Relaxed structures: ZnTa2O6

Films of ZnTa2O6 with (100) faces were cut to different thicknesses. Each has the bulk's composition, and bare surfaces. The in-plane lattice was held at the bulk's, and all atoms relaxed.

The (100) surface of ZnTa2O6 (P42/mnm), 4.7 Å film, relaxed in HSE06 (VASP):
18
Lattice="4.7477 0 0 0 9.1966 0 0 0 17.3156" pbc="T T F"
O 4 1.752 6.441
O 4 7.445 6.441
O 3.836 4.598 6.722
Zn 3.88 0 7.063
Ta 4.577 3.052 7.605
Ta 4.577 6.144 7.605
O 1.295 1.814 8.144
O 1.295 7.382 8.144
O 1.027 4.598 8.292
O 3.401 0 9.024
O 3.669 2.784 9.171
O 3.669 6.413 9.171
Ta 2.203 1.546 9.711
Ta 2.203 7.651 9.711
Zn 1.506 4.598 10.253
O 1.462 0 10.594
O 1.627 2.847 10.875
O 1.627 6.35 10.875

The (100) surface of ZnTa2O6 (P42/mnm), 4.7 Å film, relaxed in PBEsol (GPAW):
18
Lattice="4.7473 0 0 0 9.1615 0 0 0 17.3156" pbc="T T F"
O 3.977 1.73 6.454
O 3.977 7.431 6.454
O 3.82 4.581 6.725
Zn 3.887 0 7.099
Ta 4.574 3.039 7.615
Ta 4.574 6.122 7.615
O 1.31 1.795 8.114
O 1.31 7.366 8.114
O 1.055 4.581 8.269
O 3.429 0 9.046
O 3.684 2.785 9.202
O 3.684 6.376 9.202
Ta 2.2 1.542 9.7
Ta 2.2 7.62 9.7
Zn 1.514 4.581 10.217
O 1.447 0 10.59
O 1.603 2.85 10.861
O 1.603 6.311 10.861

The (100) surface of ZnTa2O6 (P42/mnm), 4.7 Å film, relaxed in r2SCAN (VASP):
18
Lattice="4.7459 0 0 0 9.2095 0 0 0 17.3156" pbc="T T F"
O 3.976 1.744 6.451
O 3.976 7.465 6.451
O 3.836 4.605 6.713
Zn 3.888 0 7.086
Ta 4.578 3.055 7.603
Ta 4.578 6.155 7.603
O 1.297 1.798 8.133
O 1.297 7.412 8.133
O 1.05 4.605 8.281
O 3.423 0 9.034
O 3.67 2.807 9.183
O 3.67 6.403 9.183
Ta 2.205 1.55 9.712
Ta 2.205 7.66 9.712
Zn 1.516 4.605 10.23
O 1.463 0 10.603
O 1.604 2.86 10.865
O 1.604 6.349 10.865

The (100) surface of ZnTa2O6 (P42/mnm), 7.1 Å film, relaxed in HSE06 (VASP):
27
Lattice="4.7477 0 0 0 9.1966 0 0 0 19.689" pbc="T T F"
O 4.125 1.752 6.404
O 4.125 7.445 6.404
O 4.149 4.598 6.553
Zn 3.959 0 6.902
Ta 4.717 3.057 7.573
Ta 4.717 6.14 7.573
O 1.168 4.598 8.244
O 1.289 1.825 8.304
O 1.289 7.372 8.304
O 3.314 0 8.975
O 3.512 2.967 8.98
O 3.512 6.229 8.98
Ta 2.374 1.513 9.845
Zn 2.374 4.598 9.845
Ta 2.374 7.683 9.845
O 1.434 0 10.714
O 1.236 2.967 10.709
O 1.236 6.229 10.709
O 3.459 1.825 11.385
O 3.58 4.598 11.445
O 3.459 7.372 11.385
Ta 0.03 3.057 12.116
Ta 0.03 6.14 12.116
Zn 0.789 0 12.787
O 0.598 4.598 13.136
O 0.623 1.752 13.285
O 0.623 7.445 13.285

The (100) surface of ZnTa2O6 (P42/mnm), 7.1 Å film, relaxed in PBEsol (GPAW):
27
Lattice="4.7473 0 0 0 9.1615 0 0 0 19.689" pbc="T T F"
O 4.088 1.735 6.419
O 4.088 7.426 6.419
O 4.175 4.581 6.535
Zn 3.948 0 6.924
Ta 4.723 3.043 7.583
Ta 4.723 6.119 7.583
O 1.316 1.81 8.273
O 1.191 4.581 8.255
O 1.316 7.352 8.273
O 3.346 0 8.987
O 3.528 2.969 9.006
O 3.528 6.193 9.006
Ta 2.374 1.507 9.845
Zn 2.374 4.581 9.845
Ta 2.374 7.654 9.845
O 1.401 0 10.702
O 1.22 2.969 10.683
O 1.22 6.193 10.683
O 3.431 1.81 11.416
O 3.557 4.581 11.434
O 3.431 7.352 11.416
Ta 0.024 3.043 12.106
Ta 0.024 6.119 12.106
Zn 0.799 0 12.765
O 0.572 4.581 13.154
O 0.659 1.735 13.27
O 0.659 7.426 13.27

The (100) surface of ZnTa2O6 (P42/mnm), 7.1 Å film, relaxed in r2SCAN (VASP):
27
Lattice="4.7459 0 0 0 9.2095 0 0 0 19.689" pbc="T T F"
O 4.086 1.746 6.419
O 4.086 7.463 6.419
O 4.153 4.605 6.546
Zn 3.941 0 6.935
Ta 4.717 3.058 7.574
Ta 4.717 6.152 7.574
O 1.302 1.813 8.28
O 1.183 4.605 8.251
O 1.302 7.397 8.28
O 3.337 0 8.985
O 3.52 2.98 9
O 3.52 6.23 9
Ta 2.373 1.517 9.845
Zn 2.373 4.605 9.845
Ta 2.373 7.693 9.845
O 1.409 0 10.704
O 1.225 2.98 10.689
O 1.225 6.23 10.689
O 3.444 1.813 11.409
O 3.563 4.605 11.438
O 3.444 7.397 11.409
Ta 0.029 3.058 12.115
Ta 0.029 6.152 12.115
Zn 0.805 0 12.754
O 0.593 4.605 13.143
O 0.66 1.746 13.27
O 0.66 7.463 13.27

The (100) surface of ZnTa2O6 (P42/mnm), 9.5 Å film, relaxed in HSE06 (VASP):
36
Lattice="4.7477 0 0 0 9.1966 0 0 0 22.0624" pbc="T T F"
O 4.061 1.745 6.398
O 4.061 7.452 6.398
O 4.041 4.598 6.546
Zn 3.859 0 6.955
Ta 4.631 3.061 7.556
Ta 4.631 6.135 7.556
O 1.092 4.598 8.206
O 1.223 1.837 8.308
O 1.223 7.359 8.308
O 3.226 0 8.922
O 3.449 3 8.981
O 3.449 6.197 8.981
Ta 2.292 1.538 9.83
Zn 2.22 4.598 9.847
Ta 2.292 7.658 9.83
O 1.386 0 10.66
O 1.357 2.956 10.814
O 1.357 6.241 10.814
O 3.731 1.642 11.249
O 3.731 7.554 11.249
O 3.76 4.598 11.402
Zn 4.594 0 12.215
Ta 4.666 3.06 12.232
Ta 4.666 6.137 12.232
O 1.075 1.598 13.082
O 0.852 4.598 13.14
O 1.075 7.598 13.082
O 3.597 2.761 13.754
O 3.597 6.436 13.754
O 3.466 0 13.857
Ta 2.257 1.537 14.506
Ta 2.257 7.66 14.506
Zn 1.485 4.598 15.107
O 1.667 0 15.517
O 1.687 2.853 15.664
O 1.687 6.343 15.664

The (100) surface of ZnTa2O6 (P42/mnm), 9.5 Å film, relaxed in PBEsol (GPAW):
36
Lattice="4.7473 0 0 0 9.1615 0 0 0 22.0624" pbc="T T F"
O 4.018 1.731 6.417
O 4.018 7.431 6.417
O 4.073 4.581 6.526
Zn 3.846 0 6.967
Ta 4.636 3.049 7.569
Ta 4.636 6.113 7.569
O 1.109 4.581 8.229
O 1.248 1.822 8.274
O 1.248 7.339 8.274
O 3.251 0 8.935
O 3.46 3.008 9.007
O 3.46 6.154 9.007
Ta 2.29 1.532 9.829
Ta 2.29 7.63 9.829
Zn 2.228 4.581 9.859
O 1.35 0 10.652
O 1.342 2.955 10.801
O 1.342 6.207 10.801
O 3.716 1.626 11.262
O 3.716 7.536 11.262
O 3.724 4.581 11.411
Zn 4.602 0 12.203
Ta 4.664 3.049 12.234
Ta 4.664 6.113 12.234
O 1.087 1.573 13.056
O 0.877 4.581 13.128
O 1.087 7.588 13.056
O 3.482 0 13.833
O 3.622 2.759 13.788
O 3.622 6.403 13.788
Ta 2.262 1.532 14.494
Ta 2.262 7.63 14.494
Zn 1.472 4.581 15.095
O 1.699 0 15.536
O 1.644 2.85 15.645
O 1.644 6.311 15.645

The (100) surface of ZnTa2O6 (P42/mnm), 9.5 Å film, relaxed in r2SCAN (VASP):
36
Lattice="4.7459 0 0 0 9.2095 0 0 0 22.0624" pbc="T T F"
O 4.021 1.742 6.414
O 4.021 7.468 6.414
O 4.053 4.605 6.536
Zn 3.843 0 6.97
Ta 4.634 3.063 7.559
Ta 4.634 6.146 7.559
O 1.106 4.605 8.221
O 1.238 1.824 8.283
O 1.238 7.385 8.283
O 3.25 0 8.934
O 3.458 3.016 8.999
O 3.458 6.194 8.999
Ta 2.291 1.54 9.829
Ta 2.291 7.669 9.829
Zn 2.232 4.605 9.854
O 1.365 0 10.656
O 1.349 2.968 10.799
O 1.349 6.241 10.799
O 3.722 1.637 11.264
O 3.722 7.573 11.264
O 3.738 4.605 11.407
Zn 4.605 0 12.209
Ta 4.664 3.064 12.233
Ta 4.664 6.145 12.233
O 1.085 1.589 13.064
O 0.877 4.605 13.128
O 1.085 7.62 13.064
O 3.479 0 13.841
O 3.611 2.78 13.78
O 3.611 6.429 13.78
Ta 2.261 1.542 14.504
Ta 2.261 7.668 14.504
Zn 1.47 4.605 15.093
O 1.68 0 15.526
O 1.648 2.863 15.648
O 1.648 6.347 15.648
